Relaxed point defects in Te5Sn2Ca2Li2 (P-3m1)

Each is one defect in a periodic cell, named by the atoms that it adds and removes. Nearby atoms may have rearranged, and its site needn't be the most stable one. Unless it was free, the lattice is the bulk crystal's, which may come from another functional.

One interstitial H atom (Ca14HLi14Sn14Te35, charge +1), loosely relaxed in r2SCAN+rVV10:
78
Lattice="9.0136 7.806 0 -2.2534 11.709 0 0 0 18.4686" pbc="T T T"
Te 2.239 3.925 0.024
Te -0.001 7.841 0.046
Te 4.48 7.837 0.003
Te 2.238 11.716 0.041
Te 6.74 11.738 0.003
Te 4.49 15.636 0.017
H -1.216 11.121 0.91
Sn -0.029 2.667 1.85
Sn 2.242 6.477 1.802
Sn 6.694 6.545 1.847
Sn 4.558 10.463 1.803
Sn 2.247 14.32 1.846
Sn 6.729 14.357 1.846
Sn 0.265 10.288 2.019
Te 0.011 5.222 3.695
Te 4.52 5.216 3.703
Te 6.764 9.118 3.7
Te 0.015 13.001 3.674
Te 4.522 13.03 3.692
Te 6.795 16.945 3.67
Te 2.316 9.093 3.758
Ca 0.014 0.012 5.554
Ca 2.262 3.903 5.553
Ca -0.006 7.813 5.574
Ca 4.56 7.79 5.606
Ca 2.266 11.738 5.577
Ca 6.763 11.718 5.562
Ca 4.534 15.628 5.553
Te 0.005 2.614 7.369
Te 2.259 6.513 7.371
Te 6.785 6.51 7.393
Te 0.003 10.421 7.374
Te 4.51 10.417 7.381
Te 2.263 14.332 7.373
Te 6.761 14.317 7.382
Li 0.004 5.216 8.329
Li 4.512 5.217 8.335
Li 2.254 9.118 8.328
Li 6.769 9.123 8.337
Li 0.003 13.028 8.322
Li 4.506 13.023 8.334
Li 6.776 16.917 8.342
Li -0.025 2.634 10.17
Li 2.235 6.53 10.173
Li 6.745 6.529 10.192
Li -0.021 10.434 10.175
Li 4.488 10.433 10.182
Li 2.234 14.337 10.172
Li 6.739 14.337 10.181
Te -0.02 5.235 11.13
Te 4.484 5.227 11.133
Te 2.232 9.134 11.134
Te 6.743 9.136 11.141
Te -0.033 13.044 11.121
Te 4.485 13.038 11.136
Te 6.741 16.939 11.14
Ca 2.22 3.934 12.948
Ca 4.48 7.823 12.939
Ca 6.745 11.745 12.943
Ca 2.194 11.756 12.918
Ca 4.481 15.642 12.949
Ca -0.027 7.836 12.952
Ca 8.988 7.836 12.952
Te -0.029 2.627 14.83
Te 2.22 6.532 14.818
Te 6.732 6.533 14.821
Te -0.029 10.439 14.809
Te 4.444 10.455 14.775
Te 2.22 14.334 14.812
Te 6.722 14.335 14.825
Sn 6.52 9.236 16.531
Sn 0 13.04 16.627
Sn 6.709 16.908 16.64
Sn 0.013 5.222 16.668
Sn 4.48 5.233 16.673
Sn 2.171 9.115 16.699
Sn 4.479 13.08 16.711
Te 8.794 7.953 18.327

One interstitial H atom (Ca14HLi14Sn14Te35, charge -1), relaxed in r2SCAN+rVV10:
78
Lattice="9.0136 7.806 0 -2.2534 11.709 0 0 0 18.4686" pbc="T T T"
Te 4.509 7.799 0.023
Sn -0.022 2.613 1.749
Sn 0.007 10.38 1.744
Sn 2.276 14.331 1.738
Sn 2.246 6.513 1.869
Sn 6.762 6.483 1.868
Sn 4.528 10.419 1.87
Sn 6.766 14.313 1.884
Te 0.024 12.999 3.336
Te 0.041 5.123 3.701
Te 4.491 5.152 3.69
Te 2.248 9.143 3.695
Te 6.831 9.085 3.696
Te 4.456 13.014 3.696
Te 6.825 16.957 3.701
Ca 0.039 7.74 5.523
Ca 4.519 7.788 5.505
Ca 6.71 11.698 5.526
Ca 4.554 15.647 5.524
Ca 2.267 3.554 5.625
Ca -1.954 11.866 5.622
Ca 1.978 11.855 5.621
H 0.008 12.99 6.188
Te 2.295 6.397 7.311
Te 6.828 6.56 7.313
Te 4.418 10.403 7.316
Te 6.772 14.297 7.346
Te -0.165 2.675 7.457
Te 0.006 10.2 7.457
Te 2.431 14.393 7.458
Li 0.01 12.987 8.063
Li 0.007 5.238 8.316
Li 4.589 5.259 8.307
Li 2.281 8.99 8.306
Li 6.664 9.117 8.309
Li 4.562 12.964 8.318
Li 6.72 16.873 8.322
Li 2.257 6.477 10.129
Li 6.77 6.521 10.13
Li 4.477 10.405 10.13
Li -0.019 2.601 10.182
Li -0.001 10.387 10.182
Li 2.257 14.316 10.18
Li 6.756 14.307 10.153
Te -0.006 5.216 11.121
Te 4.513 5.218 11.118
Te 2.259 9.084 11.118
Te 6.734 9.107 11.119
Te -0.005 13.004 11.069
Te 4.514 12.998 11.12
Te 6.742 16.903 11.123
Ca 0.001 0.001 12.929
Ca 2.244 3.888 12.927
Ca -0.004 7.807 12.948
Ca 2.236 11.712 12.928
Ca 6.748 11.702 12.95
Ca 4.493 15.613 12.948
Ca 4.499 7.803 12.957
Te -0.016 2.587 14.769
Te 2.244 6.483 14.781
Te 6.763 6.508 14.783
Te 0.001 10.408 14.772
Te 4.477 10.411 14.784
Te 2.235 14.314 14.774
Te 6.748 14.308 14.765
Sn -0.013 5.192 16.642
Sn 4.502 13.01 16.641
Sn 6.768 16.897 16.646
Sn 4.518 5.212 16.656
Sn 2.253 9.082 16.66
Sn 6.739 9.101 16.661
Sn -0.008 13.002 16.653
Te 2.252 3.926 18.433
Te 0 7.746 18.448
Te 8.991 7.787 18.429
Te 2.277 11.689 18.439
Te 6.722 11.727 18.447
Te 4.561 15.628 18.439

One interstitial H atom (Ca14HLi14Sn14Te35, atomic moments summing to 0.6 μB), loosely relaxed in r2SCAN+rVV10:
78
Lattice="9.0136 7.806 0 -2.2534 11.709 0 0 0 18.4686" pbc="T T T"
Te 4.521 7.787 0.029
Te 4.5 15.638 0.021
H 7.874 7.145 0.937
Sn 0.03 2.614 1.781
Sn 2.242 6.501 1.815
Sn 0.023 10.437 1.786
Sn 4.531 10.408 1.804
Sn 2.24 14.312 1.816
Sn 6.757 14.318 1.82
Sn 6.528 6.363 1.974
Te -0.029 5.189 3.689
Te 2.256 9.105 3.676
Te 6.757 9.068 3.662
Te -0.011 12.989 3.682
Te 4.51 13.006 3.686
Te 6.732 16.919 3.658
Te 4.316 5.088 3.823
Ca -0.014 7.801 5.517
Ca 4.485 7.779 5.533
Ca 2.249 11.703 5.531
Ca 6.743 11.677 5.528
Ca 4.479 15.596 5.539
Ca 6.745 19.496 5.525
Ca 2.152 3.838 5.61
Te -0.007 10.4 7.346
Te 6.749 14.297 7.345
Te -0.057 2.558 7.398
Te 2.217 6.493 7.367
Te 6.744 6.488 7.351
Te 4.491 10.389 7.355
Te 2.232 14.288 7.378
Li -0.024 5.19 8.319
Li 4.486 5.195 8.298
Li 2.241 9.095 8.308
Li 6.719 9.077 8.327
Li -0.016 12.993 8.323
Li 4.5 12.998 8.308
Li 6.758 16.904 8.288
Li 0.014 10.422 10.148
Li 6.764 14.322 10.144
Li -0.012 2.604 10.187
Li 2.246 6.516 10.156
Li 6.759 6.514 10.15
Li 4.508 10.42 10.156
Li 2.256 14.318 10.168
Te -0.003 5.215 11.114
Te 4.51 5.223 11.099
Te 2.262 9.123 11.108
Te 6.754 9.114 11.123
Te 0.004 13.018 11.118
Te 4.52 13.023 11.105
Te 6.781 16.936 11.083
Ca 0.008 0.012 12.937
Ca 2.267 3.919 12.929
Ca 0.013 7.823 12.926
Ca 4.506 7.817 12.94
Ca 2.267 11.729 12.933
Ca 6.756 11.725 12.938
Ca 4.549 15.653 12.897
Te 2.347 14.372 14.712
Te 0 2.617 14.771
Te 2.255 6.516 14.783
Te 6.772 6.524 14.781
Te 0.015 10.412 14.781
Te 4.508 10.425 14.795
Te 6.777 14.339 14.776
Sn 6.798 9.124 16.646
Sn 0.133 13.084 16.578
Sn 6.787 16.937 16.649
Sn 0.01 5.214 16.652
Sn 4.538 5.214 16.659
Sn 2.263 9.097 16.676
Sn 4.527 13.031 16.658
Te -1.976 11.871 18.257
Te 2.276 3.918 18.462
Te 0.001 7.8 18.466
Te 2.288 11.72 18.456
Te 6.767 11.72 18.465
